Relaxed crystal structures

Cs2NaCrBr6 (P-3m1), relaxed in r2SCAN+rVV10:
{"group": "P-3m1", "cell": {"a": 7.48, "c": 6.685}, "sites": [["Cs", "2d", "1/3", "2/3", 0.2576], ["Na", "1a", 0, 0, 0], ["Cr", "1b", 0, 0, 0.5], ["Br", "6i", 0.1614, 0.8386, 0.715]]}

NaCrTe2 (P-3m1), relaxed in r2SCAN+rVV10:
{"group": "P-3m1", "cell": {"a": 4.057, "c": 7.264}, "sites": [["Cr", "1a", 0, 0, 0], ["Na", "1b", 0, 0, 0.5], ["Te", "2d", "1/3", "2/3", 0.2029]]}

Cr2CF2 (P-3m1), relaxed in r2SCAN+rVV10:
{"group": "P-3m1", "cell": {"a": 3.031, "c": 6.62}, "sites": [["C", "1a", 0, 0, 0], ["Cr", "2d", "1/3", "2/3", 0.1612], ["F", "2d", "1/3", "2/3", 0.666]]}

Cr2CCl2 (P-3m1), relaxed in r2SCAN+rVV10:
{"group": "P-3m1", "cell": {"a": 3.19, "c": 8.312}, "sites": [["C", "1a", 0, 0, 0], ["Cr", "2d", "1/3", "2/3", 0.1211], ["Cl", "2d", "1/3", "2/3", 0.6873]]}

Cr2CBr2 (P-3m1), relaxed in r2SCAN+rVV10:
{"group": "P-3m1", "cell": {"a": 3.282, "c": 8.742}, "sites": [["C", "1a", 0, 0, 0], ["Cr", "2d", "1/3", "2/3", 0.1122], ["Br", "2d", "1/3", "2/3", 0.6896]]}

TiCr2C2Cl2 (P-3m1), relaxed in r2SCAN+rVV10:
{"group": "P-3m1", "cell": {"a": 3.143, "c": 11.205}, "sites": [["Ti", "1a", 0, 0, 0], ["C", "2d", "1/3", "2/3", 0.1128], ["Cr", "2d", "1/3", "2/3", 0.8011], ["Cl", "2c", 0, 0, 0.3445]]}

Cr2CH2 (P-3m1), relaxed in r2SCAN+rVV10:
{"group": "P-3m1", "cell": {"a": 3.018, "c": 4.675}, "sites": [["C", "1a", 0, 0, 0], ["Cr", "2d", "1/3", "2/3", 0.2245], ["H", "2d", "1/3", "2/3", 0.6116]]}

Cr2CCl2 (P-3m1), relaxed in r2SCAN:
{"group": "P-3m1", "cell": {"a": 3.202, "c": 8.618}, "sites": [["C", "1a", 0, 0, 0], ["Cr", "2d", "1/3", "2/3", 0.1172], ["Cl", "2d", "1/3", "2/3", 0.698]]}

CrSe2 (P-3m1), relaxed in r2SCAN+rVV10:
{"group": "P-3m1", "cell": {"a": 3.516, "c": 5.675}, "sites": [["Cr", "1a", 0, 0, 0], ["Se", "2d", "1/3", "2/3", 0.2527]]}
